Relaxed structures from a DFT study of BHBr adsorbed on Mo(321)

They can include metastable forms and reference structures, such as a clean host or a free molecule. Learned potentials proposed many of the starting structures, and made any amorphous part.

A slab (BBrHMo66), relaxed in rev-vdW-DF2 with the first 30 atoms held:
69
Lattice="9.9571 0 0 -1.9914 11.1768 0 0 0 22.5" pbc="T T F"
Mo 0 0 6
Mo 7.966 1.863 6
Mo 5.974 3.726 6
Mo 3.983 5.588 6
Mo 1.991 7.451 6
Mo 0 9.314 6
Mo 2.987 0.532 6.841
Mo 0.996 2.395 6.841
Mo 8.961 4.258 6.841
Mo 6.97 6.121 6.841
Mo 4.978 7.983 6.841
Mo 2.987 9.846 6.841
Mo 5.974 1.065 7.683
Mo 3.983 2.927 7.683
Mo 1.991 4.79 7.683
Mo 0 6.653 7.683
Mo 7.966 8.516 7.683
Mo 5.974 10.379 7.683
Mo 8.961 1.597 8.525
Mo 6.97 3.46 8.525
Mo 4.978 5.322 8.525
Mo 2.987 7.185 8.525
Mo 0.996 9.048 8.525
Mo -0.996 10.911 8.525
Mo 3.983 0.266 9.366
Mo 1.991 2.129 9.366
Mo 0 3.992 9.366
Mo 7.966 5.854 9.366
Mo 5.974 7.717 9.366
Mo 3.983 9.58 9.366
Mo 6.994 0.79 10.217
Mo 5.005 2.655 10.217
Mo 3.009 4.516 10.214
Mo 1.018 6.378 10.218
Mo -0.975 8.241 10.208
Mo 6.989 10.101 10.221
Mo 0.036 1.303 11.07
Mo 8.005 3.175 11.075
Mo 6.014 5.042 11.091
Mo 4.019 6.89 11.06
Mo 2.036 8.758 11.07
Mo 0.036 10.62 11.071
Mo 3.023 1.833 11.899
Mo 1.032 3.694 11.902
Mo -0.957 5.568 11.911
Mo 7.012 7.437 11.895
Mo 5.01 9.283 11.915
Mo 3.033 11.161 11.907
Mo 3.999 4.234 12.748
Mo 2.013 6.099 12.748
Mo 7.989 0.515 12.78
Mo 5.997 2.394 12.777
Mo 0.058 7.975 12.754
Mo 7.988 9.818 12.78
Mo 0.957 1.077 13.487
Mo 8.931 2.945 13.484
Mo 6.948 4.818 13.519
Mo 2.965 8.567 13.467
Mo 0.96 10.408 13.49
Mo 4.925 6.637 13.557
Mo 3.956 1.563 14.216
Mo 1.98 3.424 14.213
Mo 0.006 5.309 14.217
Mo 5.939 9.036 14.234
Mo 3.979 10.903 14.238
Mo 8.012 7.169 14.267
B 6.233 6.689 15.364
H 7.287 6.615 16.059
Br 4.512 6.41 16.37

A slab (BBrHMo66), relaxed in rev-vdW-DF2 with the first 30 atoms held:
69
Lattice="9.9571 0 0 -1.9914 11.1768 0 0 0 22.5" pbc="T T F"
Mo 0 0 6
Mo 7.966 1.863 6
Mo 5.974 3.726 6
Mo 3.983 5.588 6
Mo 1.991 7.451 6
Mo 0 9.314 6
Mo 2.987 0.532 6.841
Mo 0.996 2.395 6.841
Mo 8.961 4.258 6.841
Mo 6.97 6.121 6.841
Mo 4.978 7.983 6.841
Mo 2.987 9.846 6.841
Mo 5.974 1.065 7.683
Mo 3.983 2.927 7.683
Mo 1.991 4.79 7.683
Mo 0 6.653 7.683
Mo 7.966 8.516 7.683
Mo 5.974 10.379 7.683
Mo 8.961 1.597 8.525
Mo 6.97 3.46 8.525
Mo 4.978 5.322 8.525
Mo 2.987 7.185 8.525
Mo 0.996 9.048 8.525
Mo -0.996 10.911 8.525
Mo 3.983 0.266 9.366
Mo 1.991 2.129 9.366
Mo 0 3.992 9.366
Mo 7.966 5.854 9.366
Mo 5.974 7.717 9.366
Mo 3.983 9.58 9.366
Mo 6.987 0.79 10.216
Mo 4.997 2.659 10.222
Mo 3.007 4.517 10.217
Mo 1.01 6.38 10.186
Mo -0.976 8.238 10.223
Mo 6.988 10.101 10.214
Mo 0.034 1.304 11.067
Mo 8.007 3.166 11.07
Mo 6.011 5.043 11.079
Mo 4.031 6.884 11.064
Mo 2.035 8.761 11.076
Mo 0.041 10.621 11.06
Mo 3.024 1.831 11.904
Mo 1.037 3.697 11.902
Mo -0.959 5.563 11.907
Mo 7.01 7.433 11.907
Mo 5.018 9.274 11.924
Mo 3.021 11.163 11.905
Mo 2.002 6.118 12.729
Mo 7.974 0.519 12.761
Mo 6.016 2.393 12.777
Mo 4.027 4.229 12.819
Mo -0.002 7.976 12.757
Mo 7.975 9.86 12.785
Mo 0.943 1.037 13.485
Mo 8.969 2.941 13.503
Mo 6.995 4.807 13.483
Mo 2.95 8.6 13.477
Mo 0.949 10.402 13.492
Mo 4.979 6.614 13.576
Mo 3.949 1.563 14.234
Mo 2.027 3.409 14.242
Mo -0.012 5.3 14.241
Mo 7.976 7.172 14.219
Mo 5.966 9.053 14.229
Mo 3.954 10.908 14.225
B 3.095 5.454 14.6
H 2.098 6.414 14.581
Br 4.209 6.246 16.166

A slab (BBrHMo66), relaxed in rev-vdW-DF2 with the first 30 atoms held:
69
Lattice="9.9571 0 0 -1.9914 11.1768 0 0 0 22.5" pbc="T T F"
Mo 0 0 6
Mo 7.966 1.863 6
Mo 5.974 3.726 6
Mo 3.983 5.588 6
Mo 1.991 7.451 6
Mo 0 9.314 6
Mo 2.987 0.532 6.841
Mo 0.996 2.395 6.841
Mo 8.961 4.258 6.841
Mo 6.97 6.121 6.841
Mo 4.978 7.983 6.841
Mo 2.987 9.846 6.841
Mo 5.974 1.065 7.683
Mo 3.983 2.927 7.683
Mo 1.991 4.79 7.683
Mo 0 6.653 7.683
Mo 7.966 8.516 7.683
Mo 5.974 10.379 7.683
Mo 8.961 1.597 8.525
Mo 6.97 3.46 8.525
Mo 4.978 5.322 8.525
Mo 2.987 7.185 8.525
Mo 0.996 9.048 8.525
Mo -0.996 10.911 8.525
Mo 3.983 0.266 9.366
Mo 1.991 2.129 9.366
Mo 0 3.992 9.366
Mo 7.966 5.854 9.366
Mo 5.974 7.717 9.366
Mo 3.983 9.58 9.366
Mo 6.989 0.787 10.221
Mo 5.002 2.653 10.217
Mo 3.013 4.518 10.217
Mo 1.017 6.379 10.214
Mo -0.973 8.241 10.218
Mo 6.991 10.105 10.208
Mo 0.036 1.306 11.071
Mo 8.002 3.166 11.07
Mo 6.013 5.038 11.076
Mo 4.023 6.905 11.092
Mo 2.027 8.753 11.06
Mo 0.046 10.62 11.07
Mo 3.033 1.847 11.907
Mo 1.032 3.696 11.899
Mo -0.96 5.556 11.902
Mo 7.009 7.431 11.911
Mo 5.022 9.3 11.894
Mo 3.019 11.146 11.915
Mo 2.007 6.097 12.749
Mo 0.022 7.962 12.748
Mo 7.987 0.503 12.78
Mo 5.998 2.378 12.779
Mo 4.006 4.257 12.777
Mo 8.023 9.839 12.754
Mo 0.96 1.094 13.49
Mo 8.923 2.939 13.487
Mo 6.94 4.809 13.484
Mo 4.954 6.684 13.522
Mo 0.974 10.43 13.467
Mo 2.933 8.498 13.557
Mo 3.981 1.589 14.238
Mo 1.965 3.425 14.217
Mo -0.011 5.287 14.213
Mo 7.973 7.172 14.217
Mo 3.947 10.899 14.233
Mo 6.021 9.031 14.266
B 4.242 8.536 15.359
H 5.291 8.477 16.061
Br 2.512 8.273 16.361

A slab (BBrHMo66), relaxed in rev-vdW-DF2 with the first 30 atoms held:
69
Lattice="9.9571 0 0 -1.9914 11.1768 0 0 0 22.5" pbc="T T F"
Mo 0 0 6
Mo 7.966 1.863 6
Mo 5.974 3.726 6
Mo 3.983 5.588 6
Mo 1.991 7.451 6
Mo 0 9.314 6
Mo 2.987 0.532 6.841
Mo 0.996 2.395 6.841
Mo 8.961 4.258 6.841
Mo 6.97 6.121 6.841
Mo 4.978 7.983 6.841
Mo 2.987 9.846 6.841
Mo 5.974 1.065 7.683
Mo 3.983 2.927 7.683
Mo 1.991 4.79 7.683
Mo 0 6.653 7.683
Mo 7.966 8.516 7.683
Mo 5.974 10.379 7.683
Mo 8.961 1.597 8.525
Mo 6.97 3.46 8.525
Mo 4.978 5.322 8.525
Mo 2.987 7.185 8.525
Mo 0.996 9.048 8.525
Mo -0.996 10.911 8.525
Mo 3.983 0.266 9.366
Mo 1.991 2.129 9.366
Mo 0 3.992 9.366
Mo 7.966 5.854 9.366
Mo 5.974 7.717 9.366
Mo 3.983 9.58 9.366
Mo 6.992 0.786 10.221
Mo 5.008 2.652 10.218
Mo 3.012 4.516 10.209
Mo 1.003 6.377 10.171
Mo -0.979 8.243 10.22
Mo 6.988 10.105 10.22
Mo 0.04 1.306 11.075
Mo 8.014 3.169 11.075
Mo 6.023 5.041 11.081
Mo 4.026 6.903 11.075
Mo 2.032 8.753 11.065
Mo 0.04 10.625 11.068
Mo 3.029 1.827 11.902
Mo 1.035 3.689 11.897
Mo -0.952 5.572 11.907
Mo 7.008 7.429 11.915
Mo 5.01 9.269 11.931
Mo 3.031 11.154 11.914
Mo 4.027 4.217 12.726
Mo 1.997 6.1 12.679
Mo 0.004 7.997 12.74
Mo 8.002 0.523 12.778
Mo 6.021 2.384 12.78
Mo 7.981 9.841 12.779
Mo 0.981 1.104 13.496
Mo 8.975 2.958 13.498
Mo 7.007 4.797 13.481
Mo 0.961 10.412 13.489
Mo 4.918 6.635 13.593
Mo 2.938 8.575 13.573
Mo 3.971 1.559 14.226
Mo 2.042 3.465 14.234
Mo 0.08 5.381 14.226
Mo 7.968 7.176 14.212
Mo 5.951 9.023 14.228
Mo 3.967 10.916 14.241
B 2.577 6.598 14.716
H 2.421 7.682 15.35
Br 3.893 5.432 15.869

A slab (BBrHMo66), relaxed in rev-vdW-DF2 with the first 30 atoms held:
69
Lattice="9.9571 0 0 -1.9914 11.1768 0 0 0 22.5" pbc="T T F"
Mo 0 0 6
Mo 7.966 1.863 6
Mo 5.974 3.726 6
Mo 3.983 5.588 6
Mo 1.991 7.451 6
Mo 0 9.314 6
Mo 2.987 0.532 6.841
Mo 0.996 2.395 6.841
Mo 8.961 4.258 6.841
Mo 6.97 6.121 6.841
Mo 4.978 7.983 6.841
Mo 2.987 9.846 6.841
Mo 5.974 1.065 7.683
Mo 3.983 2.927 7.683
Mo 1.991 4.79 7.683
Mo 0 6.653 7.683
Mo 7.966 8.516 7.683
Mo 5.974 10.379 7.683
Mo 8.961 1.597 8.525
Mo 6.97 3.46 8.525
Mo 4.978 5.322 8.525
Mo 2.987 7.185 8.525
Mo 0.996 9.048 8.525
Mo -0.996 10.911 8.525
Mo 3.983 0.266 9.366
Mo 1.991 2.129 9.366
Mo 0 3.992 9.366
Mo 7.966 5.854 9.366
Mo 5.974 7.717 9.366
Mo 3.983 9.58 9.366
Mo 6.987 0.794 10.218
Mo 4.997 2.658 10.218
Mo 3.001 4.518 10.22
Mo 1.019 6.37 10.208
Mo -0.975 8.242 10.203
Mo 6.979 10.102 10.181
Mo 0.041 1.313 11.07
Mo 8.006 3.175 11.072
Mo 6.018 5.027 11.068
Mo 4.025 6.9 11.082
Mo 2.046 8.76 11.078
Mo 0.039 10.619 11.058
Mo 3.023 1.819 11.919
Mo 1.031 3.69 11.935
Mo -0.962 5.561 11.914
Mo 6.999 7.43 11.9
Mo 5.015 9.309 11.909
Mo 3.036 11.154 11.893
Mo 0.032 7.951 12.7
Mo 7.931 9.862 12.694
Mo 7.988 0.55 12.757
Mo 5.99 2.393 12.785
Mo 4.019 4.224 12.76
Mo 2.043 6.098 12.773
Mo 0.966 1.069 13.537
Mo 8.935 2.944 13.496
Mo 6.973 4.803 13.492
Mo 5.027 6.671 13.469
Mo 0.933 10.344 13.53
Mo 2.942 8.556 13.568
Mo 3.959 1.555 14.235
Mo 1.979 3.382 14.228
Mo 5.949 9.076 14.228
Mo 3.957 10.883 14.216
Mo -0.047 5.352 14.275
Mo 8.048 7.262 14.275
B -0.833 9.253 14.481
Br 2.068 6.721 15.444
H -1.083 8.655 15.574
